Relaxed crystal structures

YSbTe (I4/mmm), relaxed in r2SCAN+rVV10:
{"group": "I4/mmm", "cell": {"a": 4.244, "c": 18.686}, "sites": [["Sb", "4c", 0, 0.5, 0], ["Y", "4e", 0, 0, 0.1393], ["Te", "4e", 0, 0, 0.3114]]}

BaScSb (I4/mmm), relaxed in r2SCAN+rVV10:
{"group": "I4/mmm", "cell": {"a": 4.72, "c": 17.576}, "sites": [["Sc", "4c", 0, 0.5, 0], ["Ba", "4e", 0, 0, 0.1748], ["Sb", "4e", 0, 0, 0.387]]}

SrScSb (I4/mmm), relaxed in r2SCAN+rVV10:
{"group": "I4/mmm", "cell": {"a": 4.634, "c": 16.784}, "sites": [["Sc", "4c", 0, 0.5, 0], ["Sr", "4e", 0, 0, 0.172], ["Sb", "4e", 0, 0, 0.3778]]}

BaLuSb (I4/mmm), relaxed in r2SCAN+rVV10:
{"group": "I4/mmm", "cell": {"a": 4.811, "c": 17.759}, "sites": [["Lu", "4c", 0, 0.5, 0], ["Ba", "4e", 0, 0, 0.1768], ["Sb", "4e", 0, 0, 0.3841]]}

BaThSb (I4/mmm), relaxed in r2SCAN+rVV10:
{"group": "I4/mmm", "cell": {"a": 4.766, "c": 19.169}, "sites": [["Th", "4c", 0, 0.5, 0], ["Ba", "4e", 0, 0, 0.1767], ["Sb", "4e", 0, 0, 0.3755]]}

SrThSb (P4/nmm), relaxed in r2SCAN+rVV10:
{"group": "P4/nmm", "origin": 2, "cell": {"a": 4.753, "c": 9.086}, "sites": [["Th", "2a", 0.75, 0.25, 0], ["Sr", "2c", 0.25, 0.25, 0.3537], ["Sb", "2c", 0.25, 0.25, 0.7325]]}

SrThSb (I4/mmm), relaxed in r2SCAN+rVV10:
{"group": "I4/mmm", "cell": {"a": 4.56, "c": 18.35}, "sites": [["Sr", "4c", 0, 0.5, 0], ["Th", "4e", 0, 0, 0.1851], ["Sb", "4e", 0, 0, 0.3629]]}
